Relaxed structures: P4/nmm CuMnAs(110) on P63/mmc Ti2GaN(0001)

1 cell of CuMnAs(110) on 4 of Ti2GaN(0001), with [1-10] along [1-100]; the film is strained by −2.9% and −4.5% in the plane and +4.1% along its normal. The learned potential PET-MAD placed the film on the substrate, for up to three pairs of terminations. DFT then relaxed up to 6 Å on each side of the interface, with the rest of the substrate held and the rest of the film rigid, and the same atoms of each slab alone.

The interface (10 As, 10 Cu, 8 Ga, 10 Mn, 8 N and 16 Ti atoms), relaxed in r2SCAN+rVV10:
62
Lattice="0 5.1841 0 -5.9861 0 0 0 0 38.4" pbc="T T F"
Ga -2.996 1.727 6.565
Ga -0.003 1.727 6.565
Ga -4.492 4.319 6.565
Ga -1.499 4.319 6.565
Ti -4.493 0.864 8.722
Ti -1.5 0.864 8.722
Ti -2.997 3.456 8.722
Ti -0.004 3.456 8.722
N -2.998 0.002 9.875
N -0.005 0.002 9.875
N -4.494 2.594 9.875
N -1.501 2.594 9.875
Ti -2.998 1.729 11.031
Ti -0.005 1.729 11.031
Ti -4.495 4.321 11.031
Ti -1.502 4.321 11.031
Ga -4.49 0.864 13.166
Ga -1.496 0.864 13.166
Ga -2.993 3.456 13.166
Ga 0 3.456 13.166
Ti -2.967 1.723 15.346
Ti -0.023 1.714 15.308
Ti -4.469 4.306 15.308
Ti -1.525 4.315 15.346
N -0.011 0.005 16.43
N -4.481 2.597 16.43
N -1.529 2.574 16.508
N -2.962 5.166 16.508
Ti -4.468 0.859 17.503
Ti -0.023 3.451 17.503
Ti -1.418 0.862 17.78
Ti -3.073 3.454 17.781
Cu -5.265 2.148 19.546
Cu -5.207 4.74 19.546
Mn -3.143 0.905 20.078
Mn -1.341 3.497 20.079
As -0.871 0.859 20.821
As -3.613 3.452 20.819
Cu -5.228 2.146 22.133
Cu -5.24 4.738 22.134
As -3.683 0.853 23.544
As -0.797 3.445 23.546
Mn -1.245 0.854 23.579
Mn -3.235 3.446 23.577
Cu -5.232 2.151 24.959
Cu -5.232 4.743 24.959
Mn -3.199 0.855 26.349
As -0.827 0.855 26.349
As -3.652 3.447 26.349
Mn -1.28 3.447 26.349
Cu -5.232 2.151 27.739
Cu -5.232 4.743 27.739
As -3.652 0.855 29.129
Mn -1.28 0.855 29.129
Mn -3.199 3.447 29.129
As -0.827 3.447 29.129
Cu -5.232 2.151 30.519
Cu -5.232 4.743 30.519
Mn -3.199 0.855 31.909
As -0.827 0.855 31.909
As -3.652 3.447 31.909
Mn -1.28 3.447 31.909

The strained slab of P4/nmm CuMnAs(110) alone (10 As, 10 Cu and 10 Mn atoms), relaxed in r2SCAN+rVV10:
30
Lattice="0 5.1841 0 -5.9861 0 0 0 0 25.6" pbc="T T F"
Cu -5.23 2.158 6.691
Cu -5.23 4.749 6.691
As -0.833 0.861 7.762
As -3.641 3.453 7.763
Mn -3.264 0.861 7.974
Mn -1.211 3.453 7.973
Cu -5.231 2.156 9.335
Cu -5.231 4.749 9.335
As -3.66 0.86 10.701
Mn -1.239 0.86 10.685
Mn -3.236 3.452 10.685
As -0.815 3.452 10.701
Cu -5.23 2.154 12.105
Cu -5.23 4.746 12.105
Mn -3.197 0.858 13.495
As -0.825 0.858 13.495
As -3.65 3.45 13.495
Mn -1.278 3.45 13.495
Cu -5.23 2.154 14.885
Cu -5.23 4.746 14.885
As -3.65 0.858 16.275
Mn -1.278 0.858 16.275
Mn -3.197 3.45 16.275
As -0.825 3.45 16.275
Cu -5.23 2.154 17.665
Cu -5.23 4.746 17.665
Mn -3.197 0.858 19.055
As -0.825 0.858 19.055
As -3.65 3.45 19.055
Mn -1.278 3.45 19.055

The interface (10 As, 10 Cu, 8 Ga, 10 Mn, 8 N and 16 Ti atoms), relaxed in r2SCAN+rVV10:
62
Lattice="0 5.1841 0 -5.9861 0 0 0 0 40.32" pbc="T T F"
Ga -2.996 1.727 7.261
Ga -0.003 1.727 7.261
Ga -4.492 4.319 7.261
Ga -1.499 4.319 7.261
Ti -4.493 0.864 9.418
Ti -1.5 0.864 9.418
Ti -2.997 3.456 9.418
Ti -0.004 3.456 9.418
N -2.998 0.002 10.571
N -0.005 0.002 10.571
N -4.494 2.594 10.571
N -1.501 2.594 10.571
Ti -2.998 1.729 11.727
Ti -0.005 1.729 11.727
Ti -4.495 4.321 11.727
Ti -1.502 4.321 11.727
Ga -4.49 0.864 13.861
Ga -1.496 0.864 13.861
Ga -2.993 3.456 13.861
Ga 0 3.456 13.861
Ti -3.014 1.721 16.027
Ti -0.002 1.714 16.029
Ti -4.5 4.33 16.018
Ti -1.504 4.325 16.003
N -5.985 0.01 17.167
N -3.001 0.018 17.161
N -4.501 2.575 17.185
N -1.517 2.587 17.157
Ti -1.486 0.851 18.346
Ti -0.019 3.445 18.26
Ti -2.998 3.476 18.263
Ti -4.485 0.851 18.441
As -2.797 2.016 20.375
As -5.771 4.702 20.444
Mn -0.323 2.087 20.703
Mn -2.218 4.596 20.68
Cu -4.254 0.768 21.868
Cu -4.267 3.359 21.932
Mn -2.272 2.057 23.25
Mn -0.285 4.661 23.243
As -5.835 2.064 23.31
As -2.705 4.651 23.307
Cu -4.272 0.766 24.705
Cu -4.272 3.361 24.716
As -2.692 2.063 26.096
Mn -0.32 2.063 26.096
As -5.853 4.655 26.096
Mn -2.239 4.655 26.096
Cu -4.273 0.767 27.485
Cu -4.273 3.359 27.485
As -5.853 2.063 28.876
Mn -2.239 2.063 28.876
As -2.692 4.655 28.876
Mn -0.32 4.655 28.876
Cu -4.273 0.767 30.266
Cu -4.273 3.359 30.266
As -2.692 2.063 31.656
Mn -0.32 2.063 31.656
As -5.853 4.655 31.656
Mn -2.239 4.655 31.656
Cu -4.273 0.767 33.046
Cu -4.273 3.359 33.046

The strained slab of P4/nmm CuMnAs(110) alone (10 As, 10 Cu and 10 Mn atoms), relaxed in r2SCAN+rVV10:
30
Lattice="0 5.1841 0 -5.9861 0 0 0 0 25.6" pbc="T T F"
As -2.783 2.079 6.42
As -5.792 4.671 6.421
Mn -0.347 2.079 6.702
Mn -2.242 4.671 6.701
Cu -4.287 0.783 7.878
Cu -4.287 3.375 7.878
Mn -2.285 2.079 9.153
Mn -0.304 4.67 9.152
As -5.841 2.078 9.376
As -2.733 4.67 9.375
Cu -4.287 0.782 10.728
Cu -4.286 3.374 10.728
As -2.706 2.077 12.105
Mn -0.334 2.077 12.105
As -5.867 4.669 12.105
Mn -2.253 4.669 12.105
Cu -4.286 0.781 13.495
Cu -4.286 3.373 13.495
As -5.867 2.077 14.885
Mn -2.253 2.077 14.885
As -2.706 4.669 14.885
Mn -0.334 4.669 14.885
Cu -4.286 0.781 16.275
Cu -4.286 3.373 16.275
As -2.706 2.077 17.665
Mn -0.334 2.077 17.665
As -5.867 4.669 17.665
Mn -2.253 4.669 17.665
Cu -4.286 0.781 19.055
Cu -4.286 3.373 19.055

The interface (10 As, 10 Cu, 8 Ga, 10 Mn, 8 N and 16 Ti atoms), relaxed in r2SCAN+rVV10:
62
Lattice="0 5.1841 0 -5.9861 0 0 0 0 38.4" pbc="T T F"
Ti -5.985 1.725 6.587
Ti -2.992 1.725 6.587
Ti -4.489 4.317 6.587
Ti -1.496 4.317 6.587
N -2.992 0.001 7.729
N 0.001 0.001 7.729
N -4.489 2.593 7.729
N -1.496 2.593 7.729
Ti -4.488 0.864 8.874
Ti -1.495 0.864 8.874
Ti -5.984 3.456 8.874
Ti -2.991 3.456 8.874
Ga -2.993 1.728 11.009
Ga 0 1.728 11.009
Ga -4.49 4.32 11.009
Ga -1.496 4.32 11.009
Ti -4.484 0.871 13.164
Ti -1.501 0.875 13.155
Ti -5.98 3.466 13.151
Ti -2.999 3.462 13.16
N -5.974 0.001 14.308
N -2.987 0.022 14.319
N -4.495 2.614 14.32
N -1.508 2.592 14.307
Ti -0.011 1.736 15.437
Ti -1.484 4.327 15.435
Ti -3.025 1.751 15.51
Ti -4.457 4.345 15.509
Ga -1.695 0.806 17.492
Ga -5.785 3.399 17.495
Ga -4.735 0.764 17.807
Ga -2.745 3.351 17.803
Cu -0.653 1.983 19.324
Cu -0.862 4.572 19.323
Mn -4.743 0.707 20.611
Mn -2.754 3.299 20.619
As -2.305 0.73 20.744
As -5.193 3.323 20.744
Cu -0.749 2.016 22.129
Cu -0.76 4.609 22.129
As -5.164 0.722 23.502
Mn -2.744 0.722 23.504
Mn -4.753 3.315 23.505
As -2.333 3.314 23.501
Cu -0.756 2.02 24.897
Cu -0.756 4.612 24.897
Mn -4.708 0.724 26.287
As -2.336 0.724 26.287
As -5.162 3.316 26.287
Mn -2.79 3.316 26.287
Cu -0.756 2.02 27.677
Cu -0.756 4.612 27.677
As -5.162 0.724 29.067
Mn -2.79 0.724 29.067
Mn -4.708 3.316 29.067
As -2.336 3.316 29.067
Cu -0.756 2.02 30.457
Cu -0.756 4.612 30.457
Mn -4.708 0.724 31.847
As -2.336 0.724 31.847
As -5.162 3.316 31.847
Mn -2.79 3.316 31.847
